Relaxed structures from a DFT study of Si on B's site in free-standing monolayer h-BN

They can include metastable forms and reference structures, such as a clean host or a free molecule. Learned potentials proposed many of the starting structures, and made any amorphous part.

A slab (B143N144Si, charge +1), relaxed in r2SCAN+rVV10:
288
Lattice="29.9931 0 0 -14.9966 25.9748 0 0 0 16" pbc="T T F"
B 12.501 0.002 7.535
B 14.997 0.002 7.518
B 17.492 0.002 7.54
N 12.499 1.444 7.531
N 14.997 1.444 7.515
N 17.494 1.445 7.537
B 13.748 2.167 7.516
B 16.245 2.167 7.519
N 11.25 3.609 7.541
N 13.748 3.609 7.508
N 16.246 3.609 7.511
N 18.743 3.609 7.549
B 12.5 4.331 7.515
B 14.997 4.331 7.501
B 17.493 4.331 7.52
N 10 5.774 7.545
N 12.498 5.773 7.503
N 14.997 5.773 7.491
N 17.495 5.773 7.508
B 11.251 6.496 7.514
B 13.748 6.495 7.49
B 16.245 6.495 7.493
B 18.742 6.496 7.521
N 8.751 7.938 7.539
N 11.249 7.937 7.501
N 13.747 7.937 7.483
N 16.246 7.937 7.486
N 18.744 7.937 7.508
N 21.242 7.938 7.547
B 10.001 8.659 7.513
B 12.499 8.659 7.489
B 14.997 8.658 7.483
B 17.494 8.659 7.495
B 19.992 8.659 7.52
N 7.5 10.102 7.527
N 9.999 10.101 7.505
N 12.498 10.101 7.49
N 14.997 10.101 7.486
N 17.495 10.101 7.495
N 19.994 10.101 7.512
N 22.493 10.102 7.534
B -6.252 10.825 7.536
B 6.252 10.825 7.531
B 8.751 10.823 7.512
B 11.249 10.822 7.499
B 13.747 10.821 7.492
B 16.246 10.821 7.495
B 18.744 10.822 7.505
B 21.243 10.823 7.519
N -6.25 12.266 7.519
N -3.75 12.267 7.523
N -1.25 12.267 7.526
N 1.25 12.267 7.526
N 3.75 12.267 7.521
N 6.25 12.267 7.515
N 8.749 12.265 7.51
N 11.248 12.265 7.508
N 13.747 12.264 7.508
N 16.246 12.264 7.51
N 18.745 12.265 7.514
N 21.244 12.265 7.516
B -7.5 12.987 7.517
B -5 12.988 7.515
B -2.5 12.989 7.514
B 0 12.989 7.514
B 2.5 12.989 7.513
B 5 12.988 7.512
B 7.5 12.987 7.513
B 9.999 12.985 7.516
B 12.498 12.984 7.519
B 14.997 12.984 7.522
B 17.495 12.984 7.522
B 19.994 12.985 7.521
N -7.498 14.429 7.521
N -4.999 14.43 7.506
N -2.5 14.431 7.497
N 0 14.431 7.493
N 2.5 14.431 7.496
N 4.999 14.43 7.505
N 7.498 14.429 7.519
N 9.998 14.428 7.535
N 12.497 14.428 7.549
N 17.496 14.428 7.55
N 19.995 14.428 7.536
B -8.748 15.148 7.538
B 8.748 15.148 7.538
B -6.249 15.15 7.516
B -3.749 15.152 7.499
B -1.25 15.152 7.489
B 1.25 15.153 7.49
B 3.749 15.152 7.499
B 6.249 15.15 7.516
N -6.248 16.593 7.525
N -3.749 16.595 7.498
N -1.25 16.595 7.483
N 1.25 16.595 7.484
N 3.749 16.595 7.5
N 6.248 16.594 7.529
B -4.998 17.315 7.516
B -2.499 17.316 7.491
B 0 17.317 7.483
B 2.499 17.316 7.493
B 4.998 17.315 7.521
N -4.998 18.759 7.529
N -2.499 18.759 7.495
N 0 18.76 7.485
N 2.499 18.759 7.5
N 4.998 18.759 7.537
B -3.747 19.48 7.517
B -1.249 19.481 7.492
B 1.249 19.481 7.495
B 3.747 19.48 7.523
N -3.748 20.924 7.529
N -1.249 20.924 7.5
N 1.249 20.924 7.503
N 3.748 20.924 7.538
B -2.497 21.645 7.517
B 0 21.646 7.503
B 2.498 21.646 7.523
N -2.498 23.089 7.525
N 0 23.089 7.51
N 2.498 23.089 7.531
B -1.248 23.811 7.517
B 1.248 23.811 7.52
N -1.249 25.254 7.52
N 1.249 25.254 7.523
B 10.007 0.002 7.601
B 19.986 0.002 7.612
N 10.002 1.445 7.595
N 19.991 1.445 7.607
B 8.758 2.169 7.645
B 11.252 2.167 7.554
B 18.741 2.167 7.562
N 8.752 3.61 7.622
N 21.24 3.61 7.635
B 10.004 4.332 7.566
B 19.989 4.333 7.576
N 7.503 5.775 7.621
N 19.993 5.774 7.553
N 22.49 5.775 7.632
B 6.257 6.5 7.643
B 8.754 6.497 7.565
B 21.239 6.497 7.575
N 6.252 7.939 7.593
N 23.741 7.939 7.6
B -5.006 8.666 7.603
B -2.504 8.667 7.645
B 2.504 8.667 7.642
B 5.006 8.666 7.597
B 7.503 8.661 7.551
B 22.49 8.661 7.558
N -5.002 10.104 7.559
N -2.501 10.105 7.582
N 0 10.104 7.592
N 2.501 10.105 7.581
N 5.002 10.104 7.555
B -3.752 10.827 7.553
B -1.251 10.827 7.566
B 1.251 10.827 7.565
B 3.752 10.827 7.55
N 14.997 14.427 7.555
B 11.247 15.146 7.561
B 13.747 15.145 7.577
B 16.246 15.145 7.577
B 18.746 15.146 7.561
N -8.747 16.591 7.562
N 8.747 16.591 7.566
N 11.247 16.59 7.607
N 13.747 16.59 7.636
N 16.246 16.59 7.634
N 18.746 16.59 7.604
B -9.995 17.307 7.607
B -7.496 17.312 7.556
B 7.496 17.312 7.561
B 9.995 17.307 7.611
N -7.496 18.756 7.586
N 7.496 18.757 7.595
B -8.742 19.472 7.649
B -6.245 19.478 7.569
B 6.245 19.478 7.578
N -6.246 20.922 7.596
N 6.246 20.923 7.608
B -4.994 21.644 7.569
B 4.994 21.644 7.579
N -4.995 23.088 7.584
N 4.995 23.089 7.595
B -6.238 23.81 7.646
B -3.744 23.811 7.554
B 3.744 23.811 7.563
N -3.745 25.254 7.559
N 3.745 25.254 7.567
B 7.519 0.003 7.735
N 7.507 1.446 7.727
N 22.486 1.446 7.743
B 21.235 2.169 7.659
B 7.508 4.335 7.664
B 22.485 4.335 7.678
N 5.006 5.778 7.724
N 24.987 5.778 7.736
B 3.762 6.51 7.732
B 23.736 6.5 7.654
B 26.231 6.511 7.741
N -3.755 7.945 7.657
N -1.252 7.945 7.7
N 1.252 7.945 7.697
N 3.754 7.945 7.651
B 0 8.668 7.663
B 12.496 17.306 7.659
B 14.997 17.305 7.679
B 17.497 17.306 7.657
N -9.993 18.751 7.661
N 9.993 18.751 7.668
N 12.495 18.751 7.743
N 17.498 18.751 7.739
B 8.742 19.472 7.658
B 11.239 19.461 7.75
B 18.754 19.461 7.745
N -8.742 20.918 7.704
N 8.742 20.918 7.715
B -7.49 21.641 7.667
B 7.49 21.641 7.679
N -7.49 23.086 7.702
N 7.49 23.086 7.715
B 6.238 23.81 7.658
N -6.239 25.254 7.655
N 6.239 25.254 7.669
B 22.474 0.003 7.75
B 6.266 2.173 7.806
B 23.726 2.173 7.822
N 6.257 3.612 7.759
N 23.736 3.613 7.776
B 5.015 4.34 7.805
B 24.978 4.341 7.819
N -2.51 5.793 7.834
N 2.51 5.792 7.826
B -1.256 6.514 7.806
B 1.256 6.514 7.802
N 14.997 18.75 7.777
B 13.745 19.461 7.823
B 16.248 19.461 7.821
N -11.235 20.905 7.839
N 11.235 20.905 7.843
B -9.983 21.63 7.811
B 9.983 21.63 7.818
B -8.728 23.806 7.807
B 8.728 23.806 7.819
N -8.725 25.252 7.83
N 8.725 25.252 7.844
N 5.015 1.448 7.941
N 3.762 3.619 7.939
N 0 5.792 7.882
N -9.98 23.079 7.886
N 9.981 23.079 7.895
B 5.046 0.004 7.954
B 24.947 0.004 7.966
N 24.978 1.449 7.955
B 3.779 2.182 8.034
B 26.214 2.182 8.047
N 26.231 3.619 7.952
B 0 4.371 8.033
B 2.526 4.368 7.951
B 27.467 4.368 7.96
N 13.744 20.908 7.955
N 16.25 20.908 7.954
B 12.477 21.603 7.965
B 14.997 21.611 8.047
B 17.516 21.603 7.963
B -11.211 23.789 8.036
B 11.211 23.789 8.042
N -1.27 3.659 8.097
N 1.27 3.659 8.093
N -12.463 23.045 8.1
N 12.463 23.046 8.102
N -11.193 25.246 8.095
N 11.193 25.246 8.102
N 2.519 1.455 8.225
N 27.474 1.455 8.234
N 14.997 23.066 8.234
B 2.604 0.003 8.264
B 27.39 0.003 8.271
B -1.304 2.254 8.269
B 1.304 2.254 8.264
B -13.697 23.719 8.269
B 13.697 23.719 8.271
N 0.001 1.617 8.444
N -13.597 25.167 8.44
N 13.598 25.167 8.445
Si 0.001 0.001 8.517

A slab (B80N81Si, net moment 1 μB), relaxed in rev-vdW-DF2:
162
Lattice="22.5838 0 0 -11.2919 19.5581 0 0 0 16" pbc="T T F"
N -2.51 10.142 7.25
N 0 10.142 7.243
N 2.51 10.141 7.248
B -1.255 10.866 7.234
B 1.255 10.866 7.234
N -3.764 12.314 7.247
N -1.255 12.314 7.217
N 1.255 12.314 7.216
N 3.764 12.314 7.244
B -2.509 13.039 7.229
B 0 13.039 7.211
B 2.51 13.039 7.227
N -2.509 14.488 7.23
N 0 14.488 7.206
N 2.509 14.488 7.228
B -1.255 15.212 7.217
B 1.255 15.212 7.216
N -1.255 16.661 7.224
N 1.255 16.661 7.222
B 0 17.386 7.224
N 0 18.834 7.235
B 7.531 0.001 7.334
B 10.038 0.001 7.255
B 12.546 0.001 7.254
B 15.053 0.001 7.33
N 7.527 1.45 7.347
N 10.037 1.449 7.267
N 12.547 1.449 7.266
N 15.056 1.45 7.344
B 8.782 2.174 7.303
B 11.292 2.174 7.266
B 13.802 2.174 7.302
N 8.782 3.622 7.306
N 11.292 3.622 7.275
N 13.801 3.622 7.305
B 7.528 4.346 7.338
B 10.037 4.346 7.287
B 12.547 4.346 7.286
B 15.056 4.346 7.336
N 7.528 5.795 7.318
N 10.037 5.795 7.289
N 12.547 5.795 7.289
N 15.056 5.795 7.317
B 6.274 6.519 7.324
B 8.783 6.519 7.298
B 11.292 6.519 7.289
B 13.801 6.519 7.298
B 16.31 6.519 7.324
N -3.765 7.97 7.302
N -1.255 7.97 7.306
N 1.255 7.97 7.306
N 3.765 7.97 7.301
N 6.274 7.968 7.297
N 8.783 7.968 7.297
N 11.292 7.968 7.298
N 13.801 7.968 7.297
N 16.31 7.968 7.298
B -5.02 8.693 7.288
B -2.51 8.693 7.284
B 0 8.693 7.283
B 2.51 8.693 7.283
B 5.02 8.693 7.287
B 7.528 8.692 7.296
B 10.037 8.692 7.306
B 12.546 8.692 7.306
B 15.055 8.692 7.297
N -5.019 10.141 7.271
N 5.019 10.141 7.269
N 7.529 10.141 7.3
N 10.038 10.141 7.329
N 12.546 10.141 7.33
N 15.055 10.141 7.302
B -6.274 10.865 7.29
B -3.764 10.866 7.254
B 3.764 10.866 7.251
B 6.274 10.865 7.287
B 8.783 10.866 7.331
B 13.801 10.866 7.333
N -6.273 12.313 7.302
N 6.273 12.313 7.3
B -5.019 13.038 7.28
B 5.019 13.038 7.277
N -5.018 14.487 7.299
N 5.018 14.487 7.295
B -3.764 15.212 7.27
B 3.764 15.212 7.267
N -3.763 16.661 7.287
N 3.763 16.661 7.284
B -2.509 17.385 7.258
B 2.509 17.385 7.256
N -2.508 18.834 7.273
N 2.508 18.834 7.27
B 6.273 2.174 7.422
B 16.311 2.174 7.419
N 6.274 3.622 7.399
N 16.31 3.622 7.396
B 5.019 4.346 7.43
B 17.564 4.346 7.428
N -2.512 5.801 7.406
N 0 5.801 7.432
N 2.513 5.801 7.407
N 5.019 5.795 7.365
N 17.565 5.795 7.364
B -3.766 6.522 7.355
B -1.256 6.523 7.38
B 1.256 6.523 7.38
B 3.766 6.522 7.355
B 11.292 10.865 7.356
N 8.783 12.314 7.371
N 11.292 12.313 7.416
N 13.801 12.314 7.373
B -7.527 13.035 7.359
B 7.527 13.035 7.356
B 10.038 13.038 7.44
B 12.546 13.038 7.441
N -7.524 14.482 7.407
N 7.525 14.482 7.404
B -6.271 15.209 7.374
B 6.271 15.209 7.371
N -6.268 16.658 7.423
N 6.268 16.658 7.42
B -5.015 17.384 7.364
B 5.015 17.384 7.361
N -5.012 18.834 7.39
N 5.012 18.834 7.386
B 5.032 0.001 7.51
B 17.552 0.001 7.506
N 5.021 1.45 7.529
N 17.563 1.45 7.525
N 3.767 3.623 7.535
N 18.817 3.623 7.533
B -2.517 4.358 7.518
B 2.517 4.358 7.519
N 10.037 14.484 7.541
N 12.547 14.484 7.542
B -8.776 15.2 7.522
B 8.776 15.2 7.519
B 3.767 2.174 7.639
B 18.817 2.174 7.636
N -1.264 3.646 7.63
N 1.264 3.646 7.631
B 0 4.36 7.569
B 11.292 15.209 7.647
N -8.767 16.641 7.63
N 8.767 16.641 7.628
B -7.516 17.378 7.564
B 7.516 17.378 7.561
N -7.503 18.83 7.626
N 7.503 18.83 7.622
N 2.519 1.454 7.853
N 20.065 1.454 7.851
B -1.27 2.221 7.878
B 1.27 2.221 7.879
N 11.292 16.65 7.857
B -10.003 17.348 7.88
B 10.003 17.348 7.879
B -8.733 19.547 7.878
B 8.733 19.547 7.875
N 0 1.586 8.134
N -9.918 18.766 8.135
N 9.918 18.766 8.133
Si -0.001 0 8.794

A slab (B143N144Si, net moment 1 μB), relaxed in r2SCAN+rVV10:
288
Lattice="29.9931 0 0 -14.9966 25.9748 0 0 0 16" pbc="T T F"
B 7.502 0.001 7.334
B 9.999 0 7.28
B 12.498 0.001 7.274
B 14.996 0 7.276
B 17.495 0 7.278
B 19.994 0.001 7.287
B 22.491 0.001 7.34
N 7.498 1.444 7.345
N 9.998 1.443 7.288
N 12.497 1.444 7.278
N 14.996 1.443 7.278
N 17.496 1.444 7.28
N 19.995 1.444 7.291
B 8.748 2.165 7.313
B 11.247 2.165 7.284
B 13.747 2.165 7.279
B 16.246 2.165 7.28
B 18.745 2.165 7.286
B 21.245 2.165 7.317
N 8.748 3.608 7.315
N 11.248 3.608 7.287
N 13.747 3.608 7.281
N 16.246 3.608 7.282
N 18.746 3.608 7.29
N 21.245 3.608 7.318
B 7.499 4.33 7.34
B 9.998 4.33 7.298
B 12.497 4.329 7.285
B 14.997 4.329 7.282
B 17.496 4.329 7.286
B 19.995 4.329 7.3
B 22.494 4.33 7.342
N 7.499 5.773 7.322
N 9.998 5.772 7.297
N 12.497 5.772 7.286
N 14.997 5.772 7.283
N 17.496 5.772 7.286
N 19.995 5.772 7.298
N 22.494 5.772 7.324
B -3.752 6.498 7.349
B 3.752 6.498 7.348
B 6.249 6.494 7.326
B 8.748 6.494 7.304
B 11.248 6.494 7.289
B 13.747 6.494 7.284
B 16.246 6.494 7.285
B 18.745 6.494 7.29
B 21.245 6.494 7.305
B 23.744 6.494 7.327
N -3.751 7.94 7.307
N -1.25 7.94 7.31
N 1.25 7.94 7.31
N 3.751 7.94 7.307
N 6.249 7.937 7.303
N 8.748 7.937 7.295
N 11.248 7.937 7.287
N 13.747 7.937 7.285
N 16.246 7.937 7.285
N 18.746 7.937 7.287
N 21.245 7.937 7.295
N 23.744 7.937 7.303
B -5 8.66 7.297
B -2.5 8.661 7.296
B 0 8.661 7.297
B 2.501 8.661 7.296
B 5 8.66 7.297
B 7.499 8.659 7.293
B 9.998 8.658 7.288
B 12.497 8.658 7.285
B 14.997 8.658 7.285
B 17.496 8.658 7.286
B 19.995 8.658 7.289
B 22.494 8.659 7.294
N -5 10.103 7.283
N -2.5 10.103 7.278
N 0 10.103 7.276
N 2.5 10.103 7.278
N 5 10.103 7.283
N 7.499 10.102 7.285
N 9.998 10.101 7.284
N 12.497 10.101 7.285
N 14.997 10.101 7.286
N 17.496 10.101 7.285
N 19.995 10.101 7.285
N 22.494 10.101 7.285
B -6.249 10.824 7.282
B -3.75 10.824 7.279
B -1.25 10.824 7.274
B 1.25 10.824 7.274
B 3.75 10.824 7.279
B 6.25 10.824 7.282
B 8.749 10.823 7.283
B 11.248 10.823 7.285
B 13.747 10.822 7.286
B 16.246 10.822 7.286
B 18.746 10.823 7.285
B 21.245 10.823 7.284
N -6.249 12.266 7.279
N -3.749 12.267 7.276
N -1.25 12.267 7.272
N 1.25 12.267 7.272
N 3.75 12.267 7.276
N 6.249 12.266 7.279
N 8.748 12.266 7.282
N 11.248 12.265 7.286
N 13.747 12.265 7.289
N 16.246 12.265 7.289
N 18.746 12.265 7.285
N 21.245 12.266 7.282
B -7.499 12.987 7.28
B -4.999 12.988 7.277
B -2.5 12.988 7.274
B 0 12.988 7.273
B 2.5 12.988 7.274
B 4.999 12.988 7.278
B 7.499 12.987 7.28
B 9.998 12.987 7.284
B 12.497 12.987 7.29
B 14.997 12.987 7.294
B 17.496 12.987 7.29
B 19.995 12.987 7.284
N -7.498 14.43 7.28
N -4.999 14.431 7.277
N -2.499 14.431 7.276
N 0 14.431 7.275
N 2.499 14.431 7.276
N 4.999 14.431 7.277
N 7.498 14.43 7.281
N 9.998 14.43 7.287
N 12.497 14.43 7.298
N 14.997 14.43 7.307
N 17.496 14.43 7.297
N 19.995 14.43 7.286
B -8.748 15.151 7.283
B -6.249 15.152 7.278
B -3.749 15.152 7.277
B -1.25 15.152 7.276
B 1.25 15.152 7.276
B 3.749 15.152 7.277
B 6.249 15.152 7.279
B 8.748 15.151 7.285
B 11.248 15.151 7.298
B 13.747 15.151 7.313
B 16.246 15.151 7.313
B 18.745 15.151 7.296
N -8.747 16.593 7.285
N -6.248 16.594 7.277
N -3.749 16.595 7.276
N -1.25 16.595 7.276
N 1.25 16.595 7.277
N 3.749 16.595 7.277
N 6.248 16.594 7.278
N 8.747 16.593 7.288
N 11.248 16.594 7.311
N 13.747 16.594 7.339
N 16.246 16.594 7.338
N 18.746 16.594 7.308
B -9.997 17.314 7.301
B -7.498 17.315 7.279
B -4.999 17.316 7.275
B -2.499 17.317 7.276
B 0 17.317 7.276
B 2.499 17.317 7.277
B 4.998 17.316 7.277
B 7.498 17.315 7.282
B 9.997 17.314 7.304
B 12.497 17.315 7.34
B 17.496 17.315 7.338
N -9.996 18.756 7.312
N -7.497 18.758 7.278
N -4.998 18.759 7.272
N -2.499 18.76 7.275
N 0 18.76 7.276
N 2.499 18.76 7.277
N 4.998 18.759 7.275
N 7.497 18.758 7.282
N 9.996 18.756 7.317
B -8.747 19.479 7.297
B -6.248 19.48 7.272
B -3.749 19.481 7.271
B -1.25 19.481 7.275
B 1.249 19.481 7.276
B 3.749 19.481 7.275
B 6.248 19.48 7.276
B 8.747 19.479 7.302
N -8.746 20.922 7.307
N -6.248 20.923 7.269
N -3.749 20.924 7.268
N -1.25 20.924 7.274
N 1.249 20.924 7.275
N 3.748 20.924 7.273
N 6.247 20.923 7.274
N 8.746 20.922 7.314
B -7.497 21.645 7.289
B -4.998 21.645 7.266
B -2.499 21.646 7.271
B 0 21.646 7.275
B 2.499 21.646 7.274
B 4.998 21.645 7.272
B 7.497 21.645 7.295
N -7.496 23.088 7.298
N -4.998 23.088 7.266
N -2.499 23.089 7.27
N 0 23.089 7.274
N 2.499 23.089 7.275
N 4.997 23.088 7.272
N 7.496 23.088 7.305
B -6.247 23.81 7.282
B -3.748 23.81 7.268
B -1.249 23.811 7.273
B 1.249 23.811 7.275
B 3.748 23.81 7.274
B 6.247 23.81 7.288
N -6.246 25.253 7.29
N -3.748 25.253 7.27
N -1.249 25.254 7.274
N 1.249 25.254 7.275
N 3.748 25.253 7.278
N 6.246 25.253 7.296
N 22.495 1.444 7.35
B 6.249 2.166 7.408
B 23.744 2.166 7.412
N 6.25 3.608 7.389
N 23.744 3.608 7.392
B 5 4.329 7.414
B 24.993 4.329 7.416
N -2.503 5.779 7.388
N 0 5.779 7.407
N 2.503 5.779 7.387
N 5 5.773 7.358
N 24.993 5.773 7.359
B -1.251 6.498 7.366
B 1.251 6.498 7.366
B 14.997 17.315 7.362
N 12.497 18.758 7.376
N 14.997 18.757 7.414
N 17.496 18.758 7.372
B -11.246 19.476 7.357
B 11.245 19.476 7.362
B 13.747 19.479 7.435
B 16.246 19.479 7.433
N -11.244 20.917 7.394
N 11.243 20.917 7.399
B -9.995 21.642 7.366
B 9.995 21.642 7.372
N -9.992 23.085 7.404
N 9.992 23.085 7.411
B -8.744 23.809 7.357
B 8.744 23.809 7.363
N -8.741 25.253 7.376
N 8.741 25.253 7.383
B 5.013 0 7.482
B 24.98 0 7.488
N 5.001 1.444 7.5
N 24.992 1.444 7.505
N 3.752 3.609 7.504
N 26.242 3.609 7.507
B -2.507 4.341 7.489
B 0 4.343 7.532
B 2.507 4.341 7.488
N 13.747 20.921 7.523
N 16.246 20.921 7.521
B -12.491 21.633 7.498
B 12.49 21.633 7.502
B -11.236 23.804 7.532
B 11.236 23.803 7.537
B 3.751 2.166 7.603
B 26.242 2.166 7.606
N -1.259 3.631 7.589
N 1.259 3.631 7.588
B 14.997 21.643 7.62
N -12.482 23.069 7.595
N 12.482 23.069 7.598
N -11.223 25.25 7.587
N 11.223 25.25 7.592
N 2.508 1.448 7.81
N 27.485 1.448 7.812
B -1.264 2.213 7.835
B 1.264 2.213 7.833
N 14.997 23.079 7.821
B -13.712 23.774 7.841
B 13.713 23.774 7.842
B -12.448 25.964 7.834
B 12.449 25.964 7.837
N 0 1.579 8.088
N -13.629 25.186 8.092
N 13.63 25.186 8.093
Si 0.001 0.002 8.734

A slab (B80N81Si, charge -1), relaxed in rev-vdW-DF2:
162
Lattice="22.5838 0 0 -11.2919 19.5581 0 0 0 16" pbc="T T F"
B 10.036 -0.002 7.146
B 12.548 -0.002 7.146
N -3.764 7.968 7.119
N -1.255 7.968 7.108
N 1.255 7.968 7.108
N 3.764 7.968 7.121
N 6.273 7.967 7.137
N 13.802 7.968 7.15
N 16.311 7.967 7.135
B -5.017 8.691 7.118
B -2.508 8.69 7.098
B 0 8.69 7.09
B 2.508 8.69 7.099
B 5.017 8.691 7.12
B 7.527 8.693 7.145
B 15.057 8.693 7.143
N -5.019 10.141 7.106
N -2.509 10.141 7.075
N 0 10.141 7.064
N 2.509 10.141 7.076
N 5.019 10.141 7.108
B -6.273 10.867 7.135
B -3.764 10.865 7.089
B -1.255 10.864 7.065
B 1.255 10.864 7.065
B 3.764 10.865 7.091
B 6.273 10.867 7.137
N -3.764 12.314 7.093
N -1.255 12.314 7.062
N 1.255 12.314 7.063
N 3.764 12.314 7.094
B -5.02 13.04 7.131
B -2.51 13.039 7.081
B 0 13.038 7.065
B 2.51 13.039 7.082
B 5.02 13.04 7.133
N -2.509 14.487 7.094
N 0 14.487 7.076
N 2.509 14.487 7.095
B -3.766 15.212 7.133
B -1.255 15.212 7.091
B 1.255 15.212 7.091
B 3.766 15.212 7.134
N -1.255 16.66 7.107
N 1.255 16.66 7.108
B -2.511 17.384 7.138
B 0 17.384 7.113
B 2.511 17.384 7.139
N 0 18.833 7.129
B 7.524 -0.002 7.207
B 15.059 -0.002 7.207
N 7.526 1.448 7.219
N 10.036 1.448 7.155
N 12.547 1.448 7.155
N 15.058 1.448 7.218
B 8.778 2.171 7.182
B 11.292 2.171 7.153
B 13.806 2.171 7.182
N 8.781 3.621 7.178
N 11.292 3.621 7.153
N 13.802 3.621 7.177
B 7.523 4.343 7.199
B 10.035 4.344 7.159
B 12.548 4.344 7.159
B 15.061 4.343 7.197
N -2.51 5.796 7.206
N 0 5.797 7.214
N 2.51 5.796 7.207
N 5.017 5.793 7.195
N 7.527 5.794 7.17
N 10.037 5.794 7.153
N 12.547 5.794 7.153
N 15.057 5.794 7.169
N 17.567 5.793 7.193
B -3.761 6.516 7.17
B -1.253 6.516 7.173
B 1.253 6.516 7.173
B 3.761 6.516 7.172
B 6.269 6.516 7.165
B 8.78 6.518 7.156
B 11.292 6.519 7.152
B 13.803 6.518 7.155
B 16.315 6.516 7.163
N 8.782 7.968 7.151
N 11.292 7.969 7.158
B 10.037 8.695 7.164
B 12.547 8.695 7.164
N 7.528 10.142 7.152
N 10.037 10.143 7.19
N 12.546 10.143 7.189
N 15.056 10.142 7.15
B 8.783 10.871 7.19
B 11.292 10.872 7.22
B 13.801 10.871 7.189
N -6.273 12.314 7.152
N 6.273 12.314 7.154
N 8.783 12.317 7.233
N 13.801 12.317 7.231
B -7.529 13.042 7.213
B 7.529 13.042 7.215
N -5.018 14.487 7.154
N 5.018 14.487 7.155
B -6.275 15.214 7.225
B 6.275 15.214 7.226
N -3.763 16.659 7.155
N 3.763 16.659 7.156
B -5.022 17.385 7.222
B 5.022 17.385 7.222
N -5.016 18.832 7.249
N -2.509 18.833 7.157
N 2.509 18.833 7.157
N 5.016 18.832 7.249
B 6.264 2.169 7.282
B 16.32 2.169 7.281
N 6.272 3.621 7.254
N 16.312 3.621 7.252
B -2.505 4.344 7.324
B 2.505 4.344 7.324
B 5.011 4.34 7.268
B 17.573 4.34 7.267
N 11.292 12.316 7.283
B 10.038 13.049 7.306
B 12.545 13.049 7.306
N -7.526 14.486 7.258
N 7.526 14.486 7.259
N -6.27 16.658 7.267
N 6.27 16.658 7.267
N 5.018 1.448 7.378
N 17.566 1.448 7.378
N -1.259 3.634 7.416
N 1.259 3.634 7.416
N 3.763 3.621 7.362
N 18.821 3.621 7.361
B 0 4.345 7.351
N 10.037 14.488 7.404
N 12.546 14.488 7.404
B -8.782 15.216 7.372
B 8.782 15.216 7.372
B -7.528 17.385 7.396
B 7.528 17.385 7.396
B -6.276 19.555 7.356
B 6.276 19.555 7.356
B 3.75 2.166 7.482
B 18.834 2.166 7.482
B 11.292 15.228 7.515
N -8.773 16.65 7.46
N 8.773 16.65 7.461
N -7.514 18.831 7.45
N 7.514 18.831 7.45
N 2.515 1.454 7.694
N 20.068 1.454 7.694
B -1.243 2.195 7.698
B 1.242 2.195 7.699
N 11.292 16.654 7.721
B -10.014 17.387 7.73
B 10.014 17.387 7.73
B -8.771 19.539 7.717
B 8.771 19.539 7.717
N 0 1.56 7.975
N -9.944 18.783 7.994
N 9.944 18.783 7.994
Si 0 0.011 8.938
